Relaxed surfaces of CsZn3CdGa3Al2Te3Se9 (P1)

Miller indices refer to the conventional cell with roughly a = 9.0 Å, b = 9.0 Å, c = 9.0 Å, alpha = 107.3°, beta = 107.3°, gamma = 107.8°. A slab's termination, or an adsorbate's site, needn't be the most stable one. Unless it was free, the lattice is the bulk crystal's, which may come from another functional.

A (010) slab (4 Al, 2 Cd, 2 Cs, 6 Ga, 18 Se, 6 Te and 6 Zn atoms), relaxed in r2SCAN+rVV10 with the first 19 atoms held:
44
Lattice="8.9046 0 0 2.6157 8.6719 0 0 0 31.759" pbc="T T F"
Cd 2.594 1.825 12.868
Se 7.192 0.52 12.965
Te 9.413 3.495 13.658
Al 7.971 7.878 13.921
Se 3.535 6.47 14.134
Se 3.732 0.624 14.897
Ga 1.641 5.309 15.093
Cs 6.165 3.642 15.446
Se 8.768 6.712 15.893
Zn 4.431 8.057 15.866
Se 8.936 0.967 16.421
Te 2.713 3.794 16.987
Zn 9.807 8.323 17.506
Se 5.441 6.678 17.614
Se 5.34 1.144 18.167
Ga 0.778 2.393 18.186
Se 7.83 3.864 18.712
Ga 3.626 5.546 18.712
Zn 6.197 8.462 19.154
Se 5.244 6.109 8.717
Te 5.313 0.254 9.026
Zn 6.729 4.496 9.284
Se 8.249 2.954 9.917
Zn 3.772 5.046 10.338
Ga 6.196 7.68 10.447
Se 10.621 6.207 10.458
Ga 6.358 1.644 10.897
Se 1.573 0.259 11.004
Zn 8.931 4.838 11.547
Te 4.74 3.388 11.993
Al 2.597 7.587 12.224
Se 7.042 6.335 12.3
Te 10.772 7.165 19.603
Al 6.21 2.539 19.88
Se 1.787 1.321 20.066
Se 4.533 4.198 20.583
Cd 8.878 5.386 20.655
Te 6.713 7.055 21.397
Al 2.647 2.994 21.655
Se 7.066 1.584 21.86
Ga 5.009 0.576 22.278
Se 10.046 4.393 22.698
Cs 3.263 7.687 23.039
Se 3.43 1.723 23.516

A (010) slab (4 Al, 2 Cd, 2 Cs, 6 Ga, 18 Se, 6 Te and 6 Zn atoms), relaxed in r2SCAN+rVV10 with the first 21 atoms held:
44
Lattice="8.9046 0 0 2.6157 8.6719 0 0 0 32.1789" pbc="T T F"
Al 6.187 2.542 12.624
Se 1.757 1.258 12.815
Cd 8.818 5.495 13.288
Se 4.512 4.189 13.384
Te 6.732 7.165 14.078
Al 2.675 2.875 14.341
Se 7.143 1.467 14.553
Se 9.956 4.293 15.317
Ga 5.248 0.307 15.512
Cs 3.485 7.311 15.866
Se 3.471 1.709 16.313
Zn 8.039 3.055 16.286
Se 6.255 4.636 16.84
Te 8.937 7.464 17.407
Zn 4.51 3.321 17.926
Se 9.049 1.675 18.034
Se 2.659 4.814 18.587
Ga 7.001 6.063 18.605
Ga 7.234 0.543 19.132
Se 5.149 7.533 19.131
Zn 9.805 3.46 19.573
Cs 6.163 3.62 8.396
Se 8.942 0.922 9.082
Zn 3.291 7.283 9.348
Te 2.422 4.37 9.393
Se 5.428 6.69 10.313
Zn 7.384 0.024 10.692
Ga 0.977 2.509 10.835
Se 5.286 1.148 10.872
Ga 3.668 5.399 11.444
Se 7.853 3.823 11.451
Zn 6.154 8.444 11.946
Te 10.918 7.141 12.485
Te 5.5 2.185 20.069
Al 3.523 6.22 20.301
Se 7.981 4.913 20.434
Se 10.719 7.857 20.996
Cd 3.528 0.478 21.078
Te 1.368 2.104 21.843
Al 8.846 6.564 22.022
Se 4.499 5.108 22.141
Ga 2.383 4.275 22.705
Se 7.067 7.711 22.987
Se 9.789 5.528 23.924

A (1-10) slab (4 Al, 2 Cd, 2 Cs, 6 Ga, 18 Se, 6 Te and 6 Zn atoms), relaxed in r2SCAN+rVV10 with the first 17 atoms held:
44
Lattice="9.0578 0 0 -3.7477 9.1062 0 0 0 30.2839" pbc="T T F"
Ga 2.492 7.353 12.562
Te 3.633 4.968 12.777
Te 4.556 8.864 12.861
Zn 7.215 2.073 13.287
Zn -0.945 5.69 13.729
Se 0.084 3.483 13.939
Al 3.829 0.545 14.328
Se 0.834 7.366 14.324
Se 5.411 2.209 14.907
Cd 5.552 8.196 15.376
Se 6.374 5.712 15.496
Se 2.089 0.89 15.962
Cs 2.781 4.465 16.429
Zn 6.306 1.581 17.121
Te 3.357 8.192 17.056
Se -0.909 3.225 17.542
Al -1.795 5.479 17.676
Se 3.534 1.083 8.337
Cd 3.253 3.605 8.645
Se 4.96 5.464 8.656
Cs -3.703 9.012 9.166
Te 0.671 3.715 9.761
Se 1.684 7.823 10.333
Al 4.436 0.953 10.468
Zn 0.035 6.079 10.483
Ga 5.514 4.764 10.818
Se 6.282 2.455 10.97
Se -1.982 6.428 11.641
Se 2.698 1.008 12.194
Ga 1.69 3.302 12.157
Ga 2.893 0.094 18.125
Se 0.022 6.963 18.142
Se 4.465 1.84 18.718
Se 5.407 5.509 19.278
Ga 4.431 7.859 19.378
Ga 0.089 2.79 19.733
Te 1.085 0.351 20.068
Te 2.046 4.263 20.3
Zn 5.935 1.126 20.416
Zn 0.814 6.504 20.547
Al -2.085 5.122 21.066
Se 2.754 8.038 21.121
Se 7.343 2.817 21.477
Se -1.001 6.754 22.15

A (110) slab (6 Al, 3 Cd, 3 Cs, 9 Ga, 27 Se, 9 Te and 9 Zn atoms), relaxed in r2SCAN+rVV10 with the first 22 atoms held:
66
Lattice="9.0578 0 0 0.1672 14.3731 0 0 0 29.6984" pbc="T T F"
Se 7.513 8.867 12.743
Se 6.587 12.813 12.983
Zn 8.391 11.193 13.126
Se 5.552 2.326 13.372
Zn 7.315 0.656 13.6
Se 4.812 6.219 14.029
Zn 6.551 4.453 14.059
Se 3.912 10.077 14.181
Al 5.7 8.401 14.253
Se 3.265 13.873 14.297
Al 5.005 12.241 14.649
Te 2.07 3.504 14.786
Ga 3.97 1.64 15.026
Cs 1.219 7.158 15.272
Te 0.422 10.778 15.443
Te 8.114 0.603 16.096
Cd 1.418 13.296 16.099
Se 7.579 4.673 16.266
Ga 0.129 2.894 16.441
Se 6.586 8.277 16.507
Se 5.757 12.248 16.934
Ga 7.416 10.485 16.955
Se 1.036 1.463 8.215
Se 9.109 5.575 8.497
Se 8.286 9.51 8.921
Zn 1.354 3.627 8.962
Se 7.441 13.423 9.24
Zn 0.524 7.629 9.61
Al 8.309 1.122 9.695
Se 6.55 2.771 9.704
Se 5.835 6.631 9.746
Zn 8.779 11.668 9.926
Te 4.661 10.558 9.952
Al 7.467 4.873 10.124
Cs 4.095 14.366 10.206
Ga 6.524 8.853 10.453
Te 3.016 3.549 10.951
Cd 4.001 6.071 11.481
Ga 2.922 10.093 11.734
Te 1.838 7.766 11.784
Se 1.277 11.871 11.778
Se 0.131 0.982 12.066
Ga 0.878 3.212 12.377
Se 8.348 5.046 12.446
Se 4.766 1.633 17.35
Se 3.905 5.546 17.545
Zn 5.745 3.873 17.653
Se 3.144 9.607 17.862
Zn 4.746 7.756 18.077
Zn 4.017 11.865 18.655
Se 2.163 13.429 18.654
Se 1.153 2.901 18.769
Al 2.955 1.222 18.863
Se 0.56 6.678 18.862
Ga 1.27 8.905 18.971
Al 2.327 4.985 19.21
Te 8.559 10.706 19.492
Cs 7.506 14.354 19.679
Cd 7.338 6.238 19.989
Te 6.85 3.582 20.229
Ga 6.231 10.073 20.49
Te 5.274 7.781 20.797
Se 5.035 11.958 20.869
Ga 4.448 3.362 21.042
Se 3.819 1.142 21.087
Se 2.942 5.071 21.485

A (23-1) slab (12 Al, 6 Cd, 6 Cs, 18 Ga, 54 Se, 18 Te and 18 Zn atoms), relaxed in r2SCAN+rVV10 with the first 49 atoms held:
132
Lattice="16.9005 0 0 2.0474 17.61 0 0 0 30.4527" pbc="T T F"
Zn 7.142 8.149 12.405
Cs 6.801 12.899 12.389
Se 4.725 7.61 12.518
Te 16.003 15.445 12.56
Se 9.537 2.857 14.067
Al 15.472 2.065 14.233
Al 11.84 3.548 14.246
Te 5.592 4.174 14.221
Te 15.439 6.686 14.229
Se 3.908 10.755 14.241
Ga 2.466 12.674 14.191
Se 9.469 14.877 14.203
Zn 11.796 15.573 14.165
Se 5.707 16.239 14.241
Se 13.106 1.43 14.329
Ga 8.177 4.85 14.288
Cd 13.821 8.954 14.301
Se 7.495 9.677 14.28
Ga 9.854 10.139 14.338
Se 16.995 12.202 14.296
Se 13.312 13.57 14.304
Zn 8.055 16.897 14.301
Zn 2.377 0.708 14.396
Cs 2.036 5.457 14.381
Se 16.86 0.169 14.509
Te 11.238 8.004 14.552
Se 6.819 13.026 16.058
Se 16.044 3.313 16.233
Ga 14.602 5.233 16.183
Se 4.704 7.435 16.194
Zn 7.031 8.131 16.157
Se 17.843 8.798 16.233
Al 12.755 12.234 16.225
Al 9.123 13.717 16.238
Te 2.874 14.343 16.213
Te 12.721 16.855 16.22
Cd 9.056 1.513 16.293
Se 2.73 2.236 16.272
Ga 5.089 2.698 16.329
Se 12.231 4.761 16.288
Se 8.547 6.129 16.296
Zn 3.29 9.456 16.293
Se 10.388 11.598 16.32
Ga 5.459 15.018 16.28
Zn 16.56 10.876 16.388
Cs 16.219 15.626 16.372
Te 6.473 0.562 16.544
Se 14.143 10.338 16.501
Se 2.055 5.584 18.05
Se 6.798 0.58 8.319
Se 2.744 1.967 8.261
Se 15.991 3.211 8.314
Zn 5.092 2.079 8.643
Zn 1.391 3.793 8.83
Te 1.929 6.362 9.065
Zn 15.385 5.116 9.345
Te 13.084 1.226 10.002
Se 0.171 0.031 10.077
Te 5.944 4.003 10.149
Se 3.76 10.566 10.111
Se 16.829 12.017 10.177
Al 8.145 16.917 10.198
Al 2.495 0.683 10.344
Cs 9.366 2.375 10.305
Se 13.004 13.424 10.266
Se 9.304 14.877 10.26
Se 5.81 16.36 10.256
Ga 15.532 1.827 10.383
Se 14.898 7.062 10.414
Cd 4.236 6.037 10.582
Zn 2.262 12.32 10.65
Ga 17.211 7.519 10.684
Zn 15.272 13.792 10.798
Zn 11.512 15.257 10.863
Se 12.128 4.643 12.098
Se 8.399 6.086 12.111
Se 14.208 10.265 12.07
Te 10.307 11.256 12.056
Te 3.305 14.083 12.149
Ga 5.226 2.458 12.232
Se 16.057 3.379 12.233
Al 3.44 9.611 12.17
Se 12.239 17.101 12.243
Ga 14.603 17.592 12.217
Se 6.675 0.592 12.274
Se 2.812 2.148 12.277
Al 16.44 10.998 12.303
Cd 18.613 16.35 12.32
Zn 14.426 5.252 12.384
Ga 12.666 12.23 12.385
Se 17.897 8.902 12.453
Zn 10.678 6.467 12.691
Ga 17.412 7.296 17.872
Se 0.013 0.01 18.135
Se 13.334 13.434 18.14
Zn 2.39 0.643 18.168
Se 13.053 1.446 18.193
Al 4.418 6.305 18.247
Te 7.861 9.583 18.224
Se 16.829 12.432 18.169
Ga 11.852 15.285 18.162
Zn 15.42 1.877 18.318
Se 5.601 4.162 18.273
Al 7.994 4.788 18.251
Te 14.931 6.909 18.328
Ga 2.218 12.804 18.307
Se 9.541 14.731 18.291
Se 5.768 16.214 18.338
Cd 6.147 11.882 18.418
Se 9.295 2.839 18.545
Zn 11.638 3.437 18.477
Cs 11.358 8.412 18.484
Te 3.637 10.67 18.556
Ga 6.925 7.73 19.664
Ga 14.633 17.276 19.702
Cd 1.332 3.738 19.769
Ga 14.278 4.911 19.936
Se 8.519 6.102 20.137
Al 18.424 16.385 20.132
Se 12.04 5.139 20.166
Se 16.181 15.631 20.157
Te 3.336 2.014 20.349
Se 4.715 7.357 20.299
Se 2.756 14.273 20.258
Al 5.151 14.791 20.291
Te 12.299 16.683 20.389
Cs 8.618 17.372 20.401
Se 6.687 13.12 20.564
Te 15.784 3.087 20.761
Ga 2.121 0.168 21.689
Se 16.767 0.046 22.116
Se 5.647 16.121 22.235
